Relaxed structures from a DFT study of these cases:
- a 2-atom Ir cluster on α-cristobalite SiO2(101) with 4.9 Cl per nm²
- a single Ir adatom on α-cristobalite SiO2(101) with 4.9 Cl per nm²
- a 3-atom Ir cluster on α-cristobalite SiO2(101) with 4.9 Cl per nm²
- a 4-atom Ir cluster on α-cristobalite SiO2(101) with 4.9 Cl per nm²
- a 5-atom Ir cluster on α-cristobalite SiO2(101) with 4.9 Cl per nm²
- a 6-atom Ir cluster on α-cristobalite SiO2(101) with 4.9 Cl per nm²

They can include metastable forms and reference structures, such as a clean host or a free molecule. Learned potentials proposed many of the starting structures, and made any amorphous part.

A slab (Cl8H8Ir6O56Si32, net moment 6 μB), relaxed in r2SCAN+rVV10 with the first 40 atoms held:
110
Lattice="12.8567 0 0 -2.0524 12.6918 0 0 0 27.2" pbc="T T F"
H 7.08 2.814 2
H 3.353 5.987 2
H -0.375 9.16 2
H 8.755 12.333 2
H 1.73 0.184 2.474
H 10.859 3.357 2.474
H 7.132 6.53 2.474
H 3.405 9.703 2.474
O 5.86 1.102 3.332
O 2.133 4.275 3.332
O 11.262 7.448 3.332
O 7.535 10.621 3.332
Si 6.589 2.542 3.355
Si 2.862 5.715 3.355
Si -0.866 8.888 3.355
Si 8.264 12.061 3.355
Si 2.254 0.294 3.843
O 9.267 0.518 3.774
Si 11.383 3.467 3.843
O 5.539 3.691 3.774
Si 7.656 6.64 3.843
O 1.812 6.864 3.774
Si 3.929 9.813 3.843
O 10.941 10.037 3.774
O 0 2.816 3.898
O 9.129 5.989 3.898
O 5.402 9.162 3.898
O 1.675 12.335 3.898
Si 5.232 0.017 4.345
O 2.383 1.84 4.29
Si 1.505 3.19 4.345
O 11.512 5.013 4.29
Si 10.634 6.363 4.345
O 7.785 8.186 4.29
Si 6.907 9.536 4.345
O 4.058 11.359 4.29
O 7.806 2.578 4.414
O 4.078 5.75 4.414
O 0.351 8.923 4.414
O 9.48 12.096 4.414
Si 9.104 1.718 4.844
Si 5.376 4.891 4.843
Si 1.649 8.066 4.845
Si 10.779 11.238 4.84
O 10.407 2.674 4.865
O 6.679 5.847 4.865
O 2.953 9.021 4.865
O -0.775 12.194 4.865
O 5.268 0.658 5.831
O 1.53 3.819 5.835
O 10.666 6.986 5.836
O 6.931 10.158 5.838
O 8.912 1.107 6.323
O 5.172 4.284 6.321
O 1.449 7.48 6.333
O 10.585 10.621 6.316
Si 4.765 0.378 7.338
Si 1.032 3.56 7.348
Si 10.155 6.71 7.34
Si 6.426 9.893 7.348
O 1.992 11.619 7.325
O 0.291 2.122 7.379
O 9.438 5.266 7.374
O 5.701 8.452 7.387
O 11.035 0.606 7.824
Si 9.556 1.261 7.798
O 3.709 1.511 7.792
O 7.307 3.775 7.792
Si 5.832 4.433 7.789
O -0.007 4.712 7.788
O 3.573 6.956 7.812
Si 2.102 7.62 7.806
O 9.079 7.844 7.752
O -0.136 10.122 7.812
Si -1.618 10.765 7.787
O 5.385 11.043 7.784
O 9.71 2.815 8.204
O 5.974 5.988 8.201
O 2.258 9.176 8.235
O -1.462 12.332 8.161
Si 12.532 0.953 8.297
Si 8.792 4.132 8.318
Si 5.063 7.309 8.328
Si 1.351 10.5 8.286
O 6.001 0.425 8.373
O 2.283 3.605 8.365
O 11.394 6.787 8.37
O 7.679 9.959 8.367
O 8.599 0.498 8.837
Si 3.561 2.738 8.841
O 4.883 3.659 8.832
Si -0.177 5.931 8.844
O 1.139 6.86 8.844
Si 8.955 9.078 8.791
O 10.299 9.943 8.793
Si 5.234 12.258 8.845
Cl 12.556 1.632 10.247
Cl 8.723 4.742 10.242
Cl 1.339 11.296 10.194
Cl 5.002 7.926 10.251
Cl 8.63 8.256 10.642
Cl 3.278 2.079 10.72
Cl -0.451 5.241 10.713
Cl 4.974 11.577 10.717
Ir 10.188 12.16 11.264
Ir -0.474 11.375 11.886
Ir 9.227 10.121 12.188
Ir -1.476 9.296 12.752
Ir 9.509 12.014 13.634
Ir -1.186 11.294 14.16

A slab (Cl8H8Ir6O56Si32, net moment 6 μB), relaxed in r2SCAN+rVV10 with the first 40 atoms held:
110
Lattice="12.8567 0 0 -2.0524 12.6918 0 0 0 27.2" pbc="T T F"
H 7.08 2.814 2
H 3.353 5.987 2
H -0.375 9.16 2
H 8.755 12.333 2
H 1.73 0.184 2.474
H 10.859 3.357 2.474
H 7.132 6.53 2.474
H 3.405 9.703 2.474
O 5.86 1.102 3.332
O 2.133 4.275 3.332
O 11.262 7.448 3.332
O 7.535 10.621 3.332
Si 6.589 2.542 3.355
Si 2.862 5.715 3.355
Si -0.866 8.888 3.355
Si 8.264 12.061 3.355
Si 2.254 0.294 3.843
O 9.267 0.518 3.774
Si 11.383 3.467 3.843
O 5.539 3.691 3.774
Si 7.656 6.64 3.843
O 1.812 6.864 3.774
Si 3.929 9.813 3.843
O 10.941 10.037 3.774
O 0 2.816 3.898
O 9.129 5.989 3.898
O 5.402 9.162 3.898
O 1.675 12.335 3.898
Si 5.232 0.017 4.345
O 2.383 1.84 4.29
Si 1.505 3.19 4.345
O 11.512 5.013 4.29
Si 10.634 6.363 4.345
O 7.785 8.186 4.29
Si 6.907 9.536 4.345
O 4.058 11.359 4.29
O 7.806 2.578 4.414
O 4.078 5.75 4.414
O 0.351 8.923 4.414
O 9.48 12.096 4.414
Si 5.377 4.892 4.844
Si 1.65 8.064 4.845
Si 10.778 11.24 4.836
Si 9.104 1.717 4.851
O 10.408 2.673 4.866
O 6.679 5.848 4.865
O 2.952 9.023 4.865
O -0.775 12.195 4.867
O 5.248 0.659 5.825
O 1.544 3.821 5.835
O 10.651 6.988 5.838
O 6.932 10.172 5.833
O 8.931 1.113 6.34
O 5.181 4.282 6.322
O 1.464 7.454 6.325
O 10.566 10.636 6.313
Si 4.776 0.375 7.339
O 0.346 2.068 7.329
Si 1.055 3.526 7.343
Si 6.458 9.867 7.346
O 9.472 5.237 7.372
Si 10.172 6.69 7.352
O 5.733 8.427 7.352
O 2.048 11.605 7.391
O -0.096 10.125 7.699
O 11.055 0.604 7.841
Si 9.572 1.252 7.822
O 3.715 1.495 7.803
O 7.324 3.766 7.789
Si 5.849 4.424 7.788
O -0.007 4.646 7.809
O 3.604 6.941 7.806
Si 2.125 7.591 7.794
O 9.105 7.801 7.832
Si -1.583 10.743 7.759
O 5.406 10.996 7.825
O 9.712 2.799 8.247
O 5.997 5.975 8.208
O 2.268 9.142 8.222
O -1.466 12.292 8.217
O 6.057 0.468 8.312
Si 12.562 0.935 8.273
Si 8.804 4.126 8.332
Si 5.094 7.303 8.316
O 7.725 9.918 8.342
Si 1.362 10.469 8.304
O 2.292 3.577 8.377
O 11.438 6.761 8.351
Si 3.581 2.725 8.849
O 4.898 3.65 8.828
Si -0.15 5.891 8.838
O 1.178 6.801 8.827
Si 8.999 9.073 8.834
O 10.379 9.895 8.785
Si 5.244 12.261 8.812
O 8.628 0.454 8.85
Cl -0.187 1.728 10.175
Cl 8.72 4.782 10.238
Cl 5.07 7.969 10.224
Cl 1.187 11.086 10.218
Cl 3.341 2.059 10.732
Cl -0.439 5.25 10.724
Cl 8.784 8.36 10.743
Cl 4.726 11.635 10.697
Ir 8.989 10.768 11.523
Ir 11.666 0.299 11.898
Ir 6.636 11.326 12.2
Ir 9.355 0.885 12.522
Ir 8.212 10.575 13.84
Ir 10.985 0.083 14.181

A slab (Cl8H8Ir6O56Si32, net moment 2 μB), relaxed in r2SCAN+rVV10 with the first 40 atoms held:
110
Lattice="12.8567 0 0 -2.0524 12.6918 0 0 0 27.2" pbc="T T F"
H 7.08 2.814 2
H 3.353 5.987 2
H -0.375 9.16 2
H 8.755 12.333 2
H 1.73 0.184 2.474
H 10.859 3.357 2.474
H 7.132 6.53 2.474
H 3.405 9.703 2.474
O 5.86 1.102 3.332
O 2.133 4.275 3.332
O 11.262 7.448 3.332
O 7.535 10.621 3.332
Si 6.589 2.542 3.355
Si 2.862 5.715 3.355
Si -0.866 8.888 3.355
Si 8.264 12.061 3.355
Si 2.254 0.294 3.843
O 9.267 0.518 3.774
Si 11.383 3.467 3.843
O 5.539 3.691 3.774
Si 7.656 6.64 3.843
O 1.812 6.864 3.774
Si 3.929 9.813 3.843
O 10.941 10.037 3.774
O 0 2.816 3.898
O 9.129 5.989 3.898
O 5.402 9.162 3.898
O 1.675 12.335 3.898
Si 5.232 0.017 4.345
O 2.383 1.84 4.29
Si 1.505 3.19 4.345
O 11.512 5.013 4.29
Si 10.634 6.363 4.345
O 7.785 8.186 4.29
Si 6.907 9.536 4.345
O 4.058 11.359 4.29
O 7.806 2.578 4.414
O 4.078 5.75 4.414
O 0.351 8.923 4.414
O 9.48 12.096 4.414
Si 9.108 1.724 4.824
Si 5.378 4.893 4.844
Si 1.651 8.061 4.843
Si 10.776 11.241 4.834
O 10.403 2.688 4.865
O 6.681 5.85 4.861
O 2.947 9.028 4.868
O -0.775 12.192 4.867
O 1.575 3.852 5.818
O 6.903 10.205 5.835
O 5.211 0.581 5.857
O 10.653 6.918 5.855
O 8.953 1.089 6.286
O 5.225 4.295 6.331
O 1.493 7.434 6.324
O 10.562 10.631 6.31
Si 4.915 0.437 7.442
O 0.585 2.109 7.438
Si 1.22 3.59 7.371
Si 10.288 6.738 7.41
O 5.853 8.481 7.415
Si 6.52 9.952 7.397
O -0.033 10.134 7.547
O 11.277 0.663 7.557
Si 9.761 1.204 7.672
O 7.434 3.822 7.71
O 9.612 5.306 7.723
O 3.72 6.966 7.718
Si -1.523 10.763 7.717
O 2.119 11.703 7.728
Si 5.944 4.472 7.768
O 0.114 4.681 7.834
Si 2.229 7.573 7.758
O 9.238 7.889 7.79
O 3.917 1.614 7.883
O 5.467 10.992 8.031
O 9.838 2.76 8.129
O 2.347 9.144 8.148
O 6.303 0.53 8.237
O 6.134 6.029 8.16
O -1.313 12.301 8.161
Si -0.153 0.949 8.251
O 2.501 3.721 8.325
Si 8.888 4.027 8.347
O 11.635 6.897 8.281
Si 5.189 7.325 8.3
O 7.863 10.016 8.305
Si 1.381 10.41 8.264
O 8.97 0.318 8.724
Si -0.032 5.947 8.828
Si 9.096 9.124 8.82
O 10.466 9.988 8.828
O 5.05 3.764 8.883
O 1.335 6.807 8.858
Si 3.718 2.817 8.977
Si 5.427 12.359 8.966
Cl 12.5 1.453 10.205
Cl 5.041 7.898 10.237
Cl 0.811 10.444 10.305
Cl 8.7 4.235 10.433
Cl -0.486 5.345 10.693
Cl 8.804 8.401 10.678
Ir 3.16 0.076 10.908
Ir 7.735 2.043 10.912
Ir 3.234 2.434 11.195
Ir 5.555 12.32 11.238
Ir 5.554 2.206 11.617
Ir 3.293 12.614 11.738
Cl 7.273 11.267 12.187
Cl 1.85 3.509 12.561

A slab (Cl8H8Ir6O56Si32, net moment 4 μB), relaxed in PBEsol with the first 40 atoms held:
110
Lattice="12.8567 0 0 -2.0524 12.6918 0 0 0 27.2" pbc="T T F"
H 7.08 2.814 2
H 3.353 5.987 2
H -0.375 9.16 2
H 8.755 12.333 2
H 1.73 0.184 2.474
H 10.859 3.357 2.474
H 7.132 6.53 2.474
H 3.405 9.703 2.474
O 5.86 1.102 3.332
O 2.133 4.275 3.332
O 11.262 7.448 3.332
O 7.535 10.621 3.332
Si 6.589 2.542 3.355
Si 2.862 5.715 3.355
Si -0.866 8.888 3.355
Si 8.264 12.061 3.355
Si 2.254 0.294 3.843
O 9.267 0.518 3.774
Si 11.383 3.467 3.843
O 5.539 3.691 3.774
Si 7.656 6.64 3.843
O 1.812 6.864 3.774
Si 3.929 9.813 3.843
O 10.941 10.037 3.774
O 0 2.816 3.898
O 9.129 5.989 3.898
O 5.402 9.162 3.898
O 1.675 12.335 3.898
Si 5.232 0.017 4.345
O 2.383 1.84 4.29
Si 1.505 3.19 4.345
O 11.512 5.013 4.29
Si 10.634 6.363 4.345
O 7.785 8.186 4.29
Si 6.907 9.536 4.345
O 4.058 11.359 4.29
O 7.806 2.578 4.414
O 4.078 5.75 4.414
O 0.351 8.923 4.414
O 9.48 12.096 4.414
Si 9.107 1.718 4.858
O 10.414 2.676 4.882
Si 5.379 4.891 4.856
O 6.686 5.85 4.882
Si 1.653 8.065 4.858
O 2.96 9.022 4.882
Si 10.783 11.237 4.851
O -0.77 12.197 4.883
O 5.265 0.652 5.843
O 10.652 6.987 5.849
O 6.928 10.156 5.848
O 1.526 3.796 5.854
O 5.177 4.289 6.345
O 10.594 10.612 6.332
O 8.92 1.118 6.351
O 1.453 7.487 6.358
Si 4.766 0.386 7.362
Si 1.032 3.56 7.379
O 9.443 5.257 7.401
Si 10.154 6.709 7.366
O 5.701 8.456 7.427
Si 6.425 9.901 7.367
O 1.992 11.624 7.376
O 0.275 2.13 7.465
Si 9.558 1.267 7.839
O 3.704 1.528 7.804
O 7.311 3.765 7.836
Si 5.836 4.44 7.822
O -0.008 4.73 7.792
Si 2.108 7.629 7.84
O 9.062 7.829 7.813
Si -1.603 10.765 7.809
O 5.378 11.056 7.8
O 11.033 0.59 7.879
O 3.578 6.946 7.852
O -0.124 10.106 7.858
O 5.994 5.996 8.246
O -1.436 12.334 8.183
O 9.725 2.819 8.271
O 2.283 9.182 8.287
O 6.003 0.453 8.403
Si 12.53 0.938 8.375
O 2.285 3.63 8.402
Si 8.794 4.139 8.373
O 11.397 6.806 8.4
Si 5.066 7.314 8.382
O 7.686 9.984 8.387
Si 1.359 10.506 8.357
Si 8.957 9.093 8.826
O 10.314 9.945 8.829
O 8.598 0.507 8.886
Si 3.561 2.746 8.875
O 4.888 3.671 8.879
Si -0.173 5.936 8.87
O 1.145 6.871 8.89
Si 5.228 12.264 8.879
Cl 8.727 4.778 10.291
Cl 5.013 7.916 10.311
Cl 1.38 11.282 10.292
Cl 12.574 1.508 10.366
Cl -0.454 5.228 10.737
Cl 8.617 8.368 10.742
Cl 4.953 11.576 10.749
Cl 3.28 2.078 10.755
Ir 10.328 12.062 11.337
Ir -0.3 11.311 11.972
Ir 9.428 9.991 12.272
Ir -1.277 9.273 12.922
Ir 9.659 11.92 13.678
Ir -1.038 11.235 14.247

A slab (Cl8H8Ir6O56Si32, net moment 4 μB), relaxed in rev-vdW-DF2 with the first 40 atoms held:
110
Lattice="12.8567 0 0 -2.0524 12.6918 0 0 0 27.2" pbc="T T F"
H 7.08 2.814 2
H 3.353 5.987 2
H -0.375 9.16 2
H 8.755 12.333 2
H 1.73 0.184 2.474
H 10.859 3.357 2.474
H 7.132 6.53 2.474
H 3.405 9.703 2.474
O 5.86 1.102 3.332
O 2.133 4.275 3.332
O 11.262 7.448 3.332
O 7.535 10.621 3.332
Si 6.589 2.542 3.355
Si 2.862 5.715 3.355
Si -0.866 8.888 3.355
Si 8.264 12.061 3.355
Si 2.254 0.294 3.843
O 9.267 0.518 3.774
Si 11.383 3.467 3.843
O 5.539 3.691 3.774
Si 7.656 6.64 3.843
O 1.812 6.864 3.774
Si 3.929 9.813 3.843
O 10.941 10.037 3.774
O 0 2.816 3.898
O 9.129 5.989 3.898
O 5.402 9.162 3.898
O 1.675 12.335 3.898
Si 5.232 0.017 4.345
O 2.383 1.84 4.29
Si 1.505 3.19 4.345
O 11.512 5.013 4.29
Si 10.634 6.363 4.345
O 7.785 8.186 4.29
Si 6.907 9.536 4.345
O 4.058 11.359 4.29
O 7.806 2.578 4.414
O 4.078 5.75 4.414
O 0.351 8.923 4.414
O 9.48 12.096 4.414
Si 9.105 1.715 4.863
O 10.416 2.675 4.892
Si 5.377 4.887 4.862
O 6.687 5.848 4.892
Si 1.651 8.061 4.863
O 2.961 9.022 4.892
Si 10.781 11.234 4.858
O -0.768 12.196 4.893
O 5.269 0.665 5.842
O 1.53 3.817 5.85
O 10.662 6.996 5.848
O 6.927 10.167 5.848
O 8.902 1.096 6.349
O 5.167 4.269 6.347
O 10.583 10.599 6.338
O 1.44 7.462 6.356
Si 4.758 0.39 7.359
O 0.287 2.118 7.429
Si 1.026 3.568 7.373
O 9.445 5.251 7.393
Si 10.148 6.712 7.362
O 5.701 8.448 7.417
Si 6.414 9.904 7.366
O 1.989 11.619 7.352
O 11.043 0.557 7.841
Si 9.566 1.242 7.829
O 3.684 1.525 7.804
O 7.32 3.732 7.819
Si 5.845 4.417 7.82
O -0.031 4.724 7.798
O 3.584 6.91 7.83
Si 2.114 7.604 7.833
O 9.044 7.833 7.787
O -0.119 10.077 7.846
Si -1.601 10.742 7.814
O 5.355 11.052 7.802
O 9.752 2.801 8.245
O 6.016 5.98 8.232
O -1.425 12.315 8.194
Si 12.538 0.928 8.342
O 2.305 9.166 8.256
Si 1.371 10.486 8.331
O 5.99 0.457 8.414
O 2.275 3.64 8.407
Si 8.807 4.114 8.357
O 11.383 6.815 8.412
Si 5.073 7.292 8.366
O 7.675 9.992 8.394
Si 8.943 9.084 8.824
O 10.312 9.929 8.842
O 8.603 0.495 8.889
Si 3.55 2.747 8.881
O 4.891 3.66 8.886
Si -0.186 5.937 8.881
O 1.146 6.862 8.896
Si 5.219 12.263 8.888
Cl 12.54 1.535 10.329
Cl 8.725 4.734 10.29
Cl 4.991 7.893 10.304
Cl 1.38 11.254 10.271
Cl 8.588 8.296 10.715
Cl 3.26 2.071 10.765
Cl -0.465 5.226 10.755
Cl 4.952 11.568 10.765
Ir 10.234 12.047 11.365
Ir -0.37 11.298 11.991
Ir 9.328 9.978 12.314
Ir -1.353 9.239 12.949
Ir 9.577 11.916 13.726
Ir -1.098 11.214 14.283
